Relaxed crystal structures

Sr3WO6 (Cc), relaxed in r2SCANh:
{"group": "Cc", "cell": {"a": 10.055, "b": 17.655, "c": 10.162, "beta": 108.67}, "sites": [["Sr", "4a", 0, 0.0673, 0], ["Sr", "4a", 0.0607, 0.2589, 0.8731], ["Sr", "4a", 0.0669, 0.1047, 0.3823], ["Sr", "4a", 0.0998, 0.4251, 0.4005], ["Sr", "4a", 0.327, 0.4051, 0.124], ["Sr", "4a", 0.335, 0.2644, 0.6064], ["Sr", "4a", 0.3384, 0.0919, 0.1837], ["Sr", "4a", 0.4195, 0.2232, 0.9699], ["Sr", "4a", 0.4345, 0.0757, 0.5438], ["W", "4a", 0.2029, 0.0846, 0.7506], ["W", "4a", 0.2054, 0.4178, 0.7558], ["W", "4a", 0.2108, 0.2542, 0.2606], ["O", "4a", 0.0434, 0.3818, 0.6107], ["O", "4a", 0.0495, 0.0235, 0.7593], ["O", "4a", 0.0774, 0.1558, 0.6287], ["O", "4a", 0.0909, 0.4148, 0.8762], ["O", "4a", 0.0929, 0.1702, 0.1722], ["O", "4a", 0.1031, 0.3165, 0.1219], ["O", "4a", 0.1184, 0.2703, 0.3927], ["O", "4a", 0.1503, 0.4808, 0.1983], ["O", "4a", 0.2009, 0.1369, 0.9155], ["O", "4a", 0.2054, 0.0277, 0.5831], ["O", "4a", 0.2728, 0.3161, 0.8165], ["O", "4a", 0.3097, 0.4119, 0.629], ["O", "4a", 0.32, 0.1756, 0.3921], ["O", "4a", 0.3419, 0.3328, 0.3599], ["O", "4a", 0.3404, 0.0122, 0.8515], ["O", "4a", 0.3434, 0.2377, 0.1662], ["O", "4a", 0.3543, 0.4577, 0.908], ["O", "4a", 0.3645, 0.1434, 0.7427]]}

Lu2W3O12 (Pba2), relaxed in r2SCANh:
{"group": "Pba2", "cell": {"a": 10.224, "b": 10.25, "c": 10.466}, "sites": [["Lu", "4c", 0.1867, 0.4974, 0.7376], ["Lu", "4c", 0.4945, 0.3136, 0.2619], ["W", "4c", 0.2043, 0.4888, 0.3561], ["W", "4c", 0.0019, 0.2053, 0.6429], ["W", "4c", 0.2429, 0.2449, -0.0006], ["O", "4c", 0.1908, 0.4894, 0.5236], ["O", "4c", 0.4785, 0.3068, 0.4765], ["O", "4c", 0.127, 0.0052, 0.3097], ["O", "4c", 0.4936, 0.1265, 0.691], ["O", "4c", 0.1593, 0.1493, 0.6838], ["O", "4c", 0.1512, 0.3345, 0.3031], ["O", "4c", 0.377, 0.3836, 0.7198], ["O", "4c", 0.3862, 0.1187, 0.2896], ["O", "4c", 0.1215, 0.17, 0.0941], ["O", "4c", 0.3201, 0.1257, 0.9037], ["O", "4c", 0.3569, 0.3217, 0.1017], ["O", "4c", 0.1683, 0.3605, 0.8977]]}

Lu2W3O12 (Ia-3d), relaxed in r2SCANh:
{"group": "Ia-3d", "cell": {"a": 13.567}, "sites": [["Lu", "16a", 0, 0, 0], ["W", "24d", 0.375, 0, 0.25], ["O", "96h", 0.0485, 0.0374, 0.6511]]}

Lu2W2O9 (Cmce), relaxed in r2SCANh:
{"group": "Cmce", "cell": {"a": 7.208, "b": 9.542, "c": 13.039}, "sites": [["Lu", "8f", 0, 0.1937, 0.0553], ["W", "8f", 0, 0.3971, 0.8538], ["O", "4a", 0, 0, 0], ["O", "16g", 0.1876, 0.3093, 0.9152], ["O", "8f", 0, 0.4237, 0.1165], ["O", "8f", 0, 0.1287, 0.2199]]}

Tm2W3O12 (Pba2), relaxed in r2SCANh:
{"group": "Pba2", "cell": {"a": 10.216, "b": 10.244, "c": 10.473}, "sites": [["Tm", "4c", 0.1866, 0.497, 0.7376], ["Tm", "4c", 0.4942, 0.3137, 0.2622], ["W", "4c", 0.2041, 0.4885, 0.3562], ["W", "4c", 0.0021, 0.2052, 0.643], ["W", "4c", 0.2427, 0.2445, -0.0005], ["O", "4c", 0.1907, 0.4891, 0.5236], ["O", "4c", 0.478, 0.3067, 0.4768], ["O", "4c", 0.1271, 0.0054, 0.3099], ["O", "4c", 0.4935, 0.1266, 0.6912], ["O", "4c", 0.16, 0.1498, 0.6831], ["O", "4c", 0.1519, 0.3337, 0.3035], ["O", "4c", 0.3777, 0.3843, 0.7202], ["O", "4c", 0.387, 0.1179, 0.2896], ["O", "4c", 0.1213, 0.1697, 0.0943], ["O", "4c", 0.3199, 0.1252, 0.9039], ["O", "4c", 0.3568, 0.3216, 0.1016], ["O", "4c", 0.1681, 0.36, 0.8977]]}

Lu2W3O12 (P-421m), relaxed in r2SCANh:
{"group": "P-42_1m", "cell": {"a": 7.286, "c": 10.441}, "sites": [["Lu", "4e", 0.1857, 0.6857, 0.7389], ["W", "4e", 0.2059, 0.7059, 0.3556], ["W", "2a", 0, 0, 0], ["O", "4e", 0.1929, 0.6929, 0.5237], ["O", "4e", 0.3743, 0.8743, 0.3093], ["O", "8f", 0.9914, 0.7753, 0.2949], ["O", "8f", 0.1934, 0.0405, 0.0981]]}

HfW2O8 (P213), relaxed in r2SCANh:
{"group": "P2_13", "cell": {"a": 9.154}, "sites": [["Hf", "4a", 0.0015, 0.0015, 0.0015], ["W", "4a", 0.3415, 0.3415, 0.3415], ["W", "4a", 0.6009, 0.6009, 0.6009], ["O", "12b", 0.2056, 0.4382, 0.447], ["O", "12b", 0.7876, 0.5679, 0.5569], ["O", "4a", 0.4919, 0.4919, 0.4919], ["O", "4a", 0.234, 0.234, 0.234]]}

Lu2W3O12 (C2/c), relaxed in r2SCANh:
{"group": "C2/c", "cell": {"a": 7.489, "b": 11.161, "c": 11.136, "beta": 109.17}, "sites": [["Lu", "8f", 0.1661, 0.1234, 0.092], ["W", "4e", 0, 0.8695, 0.25], ["W", "8f", 0.1475, 0.3904, 0.5544], ["O", "8f", 0.052, 0.281, 0.4398], ["O", "8f", 0.0638, 0.4618, 0.9222], ["O", "8f", 0.1303, 0.2074, 0.8952], ["O", "8f", 0.1311, 0.0486, 0.4574], ["O", "8f", 0.1718, 0.0384, 0.7213], ["O", "8f", 0.2234, 0.3152, 0.7041]]}
